Relaxed structures: Pm-3m KZnF3(100) on R-3m Sr3V2O8(0001)

5 cells of KZnF3(100) on 3 of Sr3V2O8(0001), with [011] along [1-210]; the film is strained by +1.6% and −2.2% in the plane and +0.5% along its normal. The learned potential PET-MAD placed the film on the substrate, for up to three pairs of terminations. DFT then relaxed up to 6 Å on each side of the interface, with the rest of the substrate held and the rest of the film rigid, and the same atoms of each slab alone.

The strained slab of Pm-3m KZnF3(100) alone (75 F, 25 K and 25 Zn atoms), relaxed in r2SCAN+rVV10:
125
Lattice="5.5787 0 0 -2.7894 14.4939 0 0 0 32" pbc="T T F"
F 2.176 1.702 6.885
F 4.965 1.702 6.885
F -0.614 4.6 6.885
F 2.175 4.6 6.884
F -0.615 7.499 6.885
F 2.175 7.499 6.886
F -0.615 10.398 6.885
F 2.174 10.398 6.886
F -0.614 13.297 6.885
F 2.176 13.297 6.884
Zn 3.57 0.252 6.966
Zn 0.781 3.151 6.966
Zn 3.57 6.05 6.966
Zn 0.78 8.949 6.967
Zn -2.009 11.847 6.966
K 0.782 0.252 8.886
F 3.571 0.251 8.948
F 0.781 3.151 8.948
K 3.571 3.152 8.885
K 0.781 6.047 8.887
F 3.57 6.048 8.948
F 0.78 8.948 8.949
K 3.569 8.948 8.89
F -2.009 11.848 8.948
K 0.78 11.848 8.888
Zn 3.571 0.252 10.97
F 2.177 1.702 10.955
F 4.967 1.7 10.955
Zn 0.781 3.15 10.97
F -0.615 4.598 10.955
F 2.174 4.601 10.955
Zn 3.571 6.049 10.97
F -0.612 7.497 10.956
F 2.178 7.5 10.955
Zn 0.781 8.947 10.97
F -0.614 10.396 10.956
F 2.175 10.397 10.955
Zn -2.008 11.847 10.97
F -0.613 13.296 10.955
F 2.176 13.296 10.956
K 0.782 0.251 12.98
F 3.571 0.251 12.98
F 0.782 3.15 12.98
K 3.571 3.15 12.98
K 0.782 6.048 12.98
F 3.571 6.048 12.98
F 0.782 8.947 12.98
K 3.571 8.947 12.98
F -2.007 11.846 12.98
K 0.782 11.846 12.98
Zn 3.571 0.251 15.007
F 2.177 1.7 15.007
F 4.966 1.7 15.007
Zn 0.782 3.15 15.007
F -0.613 4.599 15.007
F 2.177 4.599 15.007
Zn 3.571 6.048 15.007
F -0.613 7.498 15.007
F 2.177 7.498 15.007
Zn 0.782 8.947 15.007
F -0.613 10.396 15.007
F 2.177 10.396 15.007
Zn -2.007 11.846 15.007
F -0.613 13.295 15.007
F 2.177 13.295 15.007
K 0.782 0.251 17.034
F 3.571 0.251 17.034
F 0.782 3.15 17.034
K 3.571 3.15 17.034
K 0.782 6.048 17.034
F 3.571 6.048 17.034
F 0.782 8.947 17.034
K 3.571 8.947 17.034
F -2.007 11.846 17.034
K 0.782 11.846 17.034
Zn 3.571 0.251 19.06
F 2.177 1.7 19.06
F 4.966 1.7 19.06
Zn 0.782 3.15 19.06
F -0.613 4.599 19.06
F 2.177 4.599 19.06
Zn 3.571 6.048 19.06
F -0.613 7.498 19.06
F 2.177 7.498 19.06
Zn 0.782 8.947 19.06
F -0.613 10.396 19.06
F 2.177 10.396 19.06
Zn -2.007 11.846 19.06
F -0.613 13.295 19.06
F 2.177 13.295 19.06
K 0.781 0.249 21.047
K 3.57 3.148 21.047
K 0.781 6.046 21.047
K 3.57 8.945 21.047
K 0.781 11.844 21.047
F 3.571 0.251 21.082
F 0.781 3.15 21.082
F 3.571 6.049 21.082
F 0.781 8.947 21.082
F -2.008 11.846 21.082
Zn 3.569 0.252 23.118
F 2.175 1.703 23.07
F 4.966 1.699 23.07
Zn 0.78 3.15 23.118
F -0.615 4.602 23.07
F 2.177 4.598 23.07
Zn 3.569 6.049 23.118
F -0.613 7.497 23.07
F 2.174 7.501 23.07
Zn 0.78 8.948 23.118
F -0.615 10.399 23.07
F 2.177 10.396 23.07
Zn -2.01 11.847 23.118
F -0.613 13.294 23.07
F 2.175 13.298 23.07
K 0.782 0.253 24.949
K 3.571 3.152 24.949
K 0.782 6.051 24.949
K 3.571 8.95 24.949
K 0.782 11.848 24.949
F 3.568 0.252 25.115
F 0.778 3.151 25.115
F 3.568 6.049 25.115
F 0.778 8.948 25.115
F -2.011 11.847 25.115

The interface (75 F, 25 K, 72 O, 27 Sr, 18 V and 25 Zn atoms), relaxed in r2SCAN+rVV10:
242
Lattice="5.5787 0 0 -2.7894 14.4939 0 0 0 51.84" pbc="T T F"
Sr 5.482 0.011 6.535
Sr 2.693 4.842 6.535
Sr -0.097 9.674 6.535
O 2.416 0.122 6.776
O -0.373 4.954 6.776
O 2.416 9.785 6.776
O 4.235 2.178 6.964
O 1.446 7.01 6.964
O -1.344 11.841 6.964
O 1.511 2.726 7.164
O -1.278 7.558 7.164
O 1.511 12.389 7.164
V 2.739 1.606 7.547
V -0.05 6.438 7.547
V 2.739 11.269 7.547
O 2.981 4.674 8.814
O 0.192 9.505 8.814
O -2.598 14.337 8.814
Sr -0.165 3.414 8.952
Sr 2.624 8.245 8.952
Sr -0.165 13.076 8.952
O 2.885 1.289 9.22
O 0.095 6.12 9.22
O 2.885 10.952 9.22
V 5.573 0.002 10.493
V 2.784 4.833 10.493
V -0.006 9.664 10.493
O -0.07 1.635 10.987
O 1.397 3.991 11.024
O 2.719 6.466 10.987
O -1.392 8.823 11.024
O -0.07 11.297 10.987
O 1.397 13.654 11.024
O 4.156 4.078 11.159
O 1.367 8.909 11.159
O -1.423 13.741 11.159
Sr 2.789 1.61 11.632
Sr 0 6.442 11.632
Sr 2.789 11.273 11.632
Sr 0 3.221 13.052
Sr 2.789 8.052 13.052
Sr 0 12.883 13.052
O 1.395 0.806 13.65
O 4.183 0.806 13.65
O 2.789 3.22 13.65
O 1.394 5.637 13.65
O 4.185 5.637 13.65
O 0 8.051 13.65
O -1.395 10.468 13.65
O 1.395 10.468 13.65
O 2.789 12.883 13.65
V 0 0 14.235
V 2.789 4.831 14.235
V 0 9.663 14.235
O 0 3.221 15.462
O 2.789 8.052 15.462
O 0 12.883 15.462
Sr 2.789 1.61 15.698
Sr 0 6.442 15.698
Sr 2.789 11.273 15.698
O 0 0 15.934
O 2.789 4.831 15.934
O 0 9.663 15.934
V 0 3.221 17.161
V 2.789 8.052 17.161
V 0 12.883 17.161
O 2.789 0.001 17.746
O 1.395 2.415 17.746
O 4.183 2.415 17.746
O 0 4.832 17.746
O -1.394 7.247 17.746
O 1.394 7.247 17.746
O 2.789 9.664 17.746
O -1.395 12.078 17.746
O 1.395 12.078 17.746
Sr 0 0 18.344
Sr 2.789 4.831 18.344
Sr 0 9.663 18.344
Sr 2.789 1.61 19.764
Sr 0 6.442 19.764
Sr 2.789 11.273 19.764
O 4.314 4.061 20.238
O -1.464 8.841 20.194
O 1.339 8.805 20.329
O 1.286 13.74 20.283
O 1.524 3.926 20.38
O 2.76 6.396 20.425
O 0.052 11.258 20.377
O -1.486 13.629 20.405
O 0.024 1.596 20.484
V 0.061 3.241 20.933
V 2.767 8.047 20.867
V -0.042 12.879 20.93
O -0.108 6.763 22.156
O 3.177 11.325 22.158
O 2.985 1.708 22.263
Sr -0.205 9.528 22.338
Sr 3.05 4.612 22.42
O 2.923 8.271 22.537
Sr 2.443 14.413 22.509
O -0.092 3.52 22.603
O 0.167 12.972 22.612
V 0.168 6.496 23.812
V 2.774 11.2 23.807
V 2.613 1.574 23.933
O 1.244 10.549 24.071
O 1.598 5.658 24.163
O 0.965 1.237 24.271
O 4.401 5.676 24.522
O 2.824 12.75 24.535
O 0.282 8 24.586
O -1.601 10.263 24.614
O 3.585 0.388 24.669
O 2.91 3.099 24.659
Sr 2.997 7.885 24.792
Sr 0.048 3.465 24.984
Sr -0.066 12.492 24.952
K 1.951 14.12 26.875
K 1.832 1.858 27.096
F 4.544 2.371 27.094
F 0.968 4.71 27.068
K 3.725 5.047 27.144
F 3.689 7.979 27.091
F 0.979 11.086 27.093
F -1.073 13.542 27.083
K 0.823 8.104 27.24
K -1.756 10.831 27.294
F 3.007 0.571 28.998
F 0.217 0.835 29.003
Zn 1.144 4.991 29.048
F -0.32 6.49 29.015
F 2.444 6.496 29.014
F 2.591 12.422 29.045
Zn 4.21 2.155 29.088
F 2.62 3.511 29.053
Zn 3.855 7.939 29.104
F -0.325 9.412 29.118
F 2.455 9.407 29.081
Zn 1.165 10.938 29.072
Zn -1.379 13.744 29.086
F -0.218 3.675 29.438
F -0.263 12.199 29.416
F 4.028 2.058 31.114
F 1.265 5.128 31.107
K 1.155 7.949 31.115
F 3.933 7.923 31.1
F 1.269 10.811 31.116
K 1.282 13.746 31.137
F -1.547 13.845 31.113
K 1.285 2.162 31.152
K 3.978 5.068 31.153
K -1.598 10.829 31.176
F 2.621 0.706 33.13
F 5.411 0.706 33.13
Zn 4.016 2.155 33.13
F -0.168 3.604 33.13
F 2.621 3.604 33.13
Zn 1.227 5.054 33.13
F -0.168 6.503 33.13
F 2.621 6.503 33.13
Zn 4.016 7.953 33.13
F -0.168 9.402 33.13
F 2.621 9.402 33.13
Zn 1.227 10.851 33.13
F -0.168 12.301 33.13
F 2.621 12.301 33.13
Zn -1.563 13.75 33.13
K 1.227 2.155 35.157
F 4.016 2.155 35.157
F 1.227 5.054 35.157
K 4.016 5.054 35.157
K 1.227 7.953 35.157
F 4.016 7.953 35.157
K -1.563 10.851 35.157
F 1.227 10.851 35.157
F -1.563 13.75 35.157
K 1.227 13.75 35.157
F 2.621 0.706 37.184
F 5.411 0.706 37.184
Zn 4.016 2.155 37.184
F -0.168 3.604 37.184
F 2.621 3.604 37.184
Zn 1.227 5.054 37.184
F -0.168 6.503 37.184
F 2.621 6.503 37.184
Zn 4.016 7.953 37.184
F -0.168 9.402 37.184
F 2.621 9.402 37.184
Zn 1.227 10.851 37.184
F -0.168 12.301 37.184
F 2.621 12.301 37.184
Zn -1.563 13.75 37.184
K 1.227 2.155 39.21
F 4.016 2.155 39.21
F 1.227 5.054 39.21
K 4.016 5.054 39.21
K 1.227 7.953 39.21
F 4.016 7.953 39.21
K -1.563 10.851 39.21
F 1.227 10.851 39.21
F -1.563 13.75 39.21
K 1.227 13.75 39.21
F 2.622 0.706 41.228
F 5.408 0.708 41.228
Zn 4.015 2.156 41.226
F -0.168 3.604 41.228
F 2.619 3.607 41.228
Zn 1.225 5.054 41.226
F -0.171 6.505 41.228
F 2.622 6.503 41.228
Zn 4.015 7.953 41.226
F -0.168 9.402 41.228
F 2.619 9.404 41.228
Zn 1.225 10.852 41.226
F -0.171 12.303 41.228
F 2.622 12.301 41.228
Zn -1.564 13.751 41.226
F 4.015 2.155 43.245
F 1.225 5.053 43.245
F 4.015 7.952 43.245
F 1.225 10.851 43.245
F -1.564 13.75 43.245
K 1.225 2.156 43.312
K 4.015 5.055 43.312
K 1.225 7.954 43.312
K -1.564 10.853 43.312
K 1.225 13.752 43.312
Zn 4.013 2.159 45.235
Zn 1.223 5.057 45.235
Zn 4.013 7.956 45.235
Zn 1.223 10.855 45.235
Zn -1.566 13.754 45.235
F 2.62 0.709 45.302
F 5.405 0.709 45.302
F -0.169 3.607 45.302
F 2.616 3.608 45.302
F -0.174 6.506 45.302
F 2.62 6.506 45.302
F -0.169 9.405 45.302
F 2.616 9.405 45.302
F -0.174 12.304 45.302
F 2.62 12.304 45.302

The strained slab of Pm-3m KZnF3(100) alone (75 F, 25 K and 25 Zn atoms), relaxed in r2SCAN+rVV10:
125
Lattice="5.5787 0 0 -2.7894 14.4939 0 0 0 32" pbc="T T F"
F 4.01 2.161 6.888
F 1.22 5.06 6.888
F 4.01 7.959 6.888
F 1.22 10.858 6.888
F -1.569 13.756 6.888
K 1.222 2.161 7.051
K 4.012 5.06 7.051
K 1.222 7.959 7.051
K -1.567 10.858 7.051
K 1.222 13.757 7.051
F 2.618 0.71 8.929
F 5.406 0.712 8.928
Zn 4.011 2.16 8.884
F -0.171 3.608 8.929
F 2.617 3.61 8.928
Zn 1.221 5.058 8.884
F -0.172 6.509 8.928
F 2.618 6.507 8.929
Zn 4.011 7.957 8.884
F -0.171 9.406 8.929
F 2.617 9.408 8.928
Zn 1.221 10.856 8.884
F -0.172 12.307 8.928
F 2.618 12.305 8.929
Zn -1.568 13.755 8.884
F 4.012 2.16 10.92
F 1.223 5.058 10.92
F 4.012 7.957 10.92
F 1.223 10.856 10.92
F -1.567 13.755 10.92
K 1.223 2.16 10.953
K 4.013 5.059 10.953
K 1.223 7.958 10.953
K -1.566 10.857 10.953
K 1.223 13.755 10.953
F 2.618 0.71 12.94
F 5.407 0.71 12.94
Zn 4.013 2.16 12.94
F -0.171 3.609 12.94
F 2.618 3.609 12.94
Zn 1.223 5.058 12.94
F -0.171 6.508 12.94
F 2.618 6.508 12.94
Zn 4.013 7.957 12.94
F -0.171 9.407 12.94
F 2.618 9.407 12.94
Zn 1.223 10.856 12.94
F -0.171 12.305 12.94
F 2.618 12.305 12.94
Zn -1.566 13.755 12.94
K 1.223 2.16 14.967
F 4.013 2.16 14.967
F 1.223 5.058 14.967
K 4.013 5.058 14.967
K 1.223 7.957 14.967
F 4.013 7.957 14.967
K -1.566 10.856 14.967
F 1.223 10.856 14.967
F -1.566 13.755 14.967
K 1.223 13.755 14.967
F 2.618 0.71 16.994
F 5.407 0.71 16.994
Zn 4.013 2.16 16.994
F -0.171 3.609 16.994
F 2.618 3.609 16.994
Zn 1.223 5.058 16.994
F -0.171 6.508 16.994
F 2.618 6.508 16.994
Zn 4.013 7.957 16.994
F -0.171 9.407 16.994
F 2.618 9.407 16.994
Zn 1.223 10.856 16.994
F -0.171 12.305 16.994
F 2.618 12.305 16.994
Zn -1.566 13.755 16.994
K 1.223 2.16 19.02
F 4.013 2.16 19.02
F 1.223 5.058 19.02
K 4.013 5.058 19.02
K 1.223 7.957 19.02
F 4.013 7.957 19.02
K -1.566 10.856 19.02
F 1.223 10.856 19.02
F -1.566 13.755 19.02
K 1.223 13.755 19.02
F 2.618 0.71 21.038
F 5.405 0.712 21.039
Zn 4.011 2.16 21.036
F -0.171 3.609 21.038
F 2.616 3.611 21.039
Zn 1.222 5.059 21.036
F -0.174 6.51 21.039
F 2.618 6.508 21.038
Zn 4.011 7.958 21.036
F -0.171 9.406 21.038
F 2.616 9.409 21.039
Zn 1.222 10.857 21.036
F -0.174 12.307 21.039
F 2.618 12.305 21.038
Zn -1.568 13.755 21.036
K 1.222 2.161 23.122
F 4.012 2.159 23.055
F 1.222 5.058 23.055
K 4.011 5.06 23.122
K 1.222 7.958 23.122
F 4.012 7.957 23.055
K -1.567 10.857 23.122
F 1.222 10.856 23.055
F -1.567 13.754 23.055
K 1.222 13.756 23.122
Zn 4.009 2.163 25.045
Zn 1.22 5.062 25.045
Zn 4.009 7.961 25.045
Zn 1.22 10.86 25.045
Zn -1.569 13.758 25.045
F 2.617 0.713 25.112
F 5.402 0.714 25.112
F -0.172 3.612 25.112
F 2.612 3.612 25.112
F -0.177 6.511 25.112
F 2.617 6.511 25.112
F -0.172 9.41 25.112
F 2.612 9.41 25.112
F -0.177 12.309 25.112
F 2.617 12.308 25.112
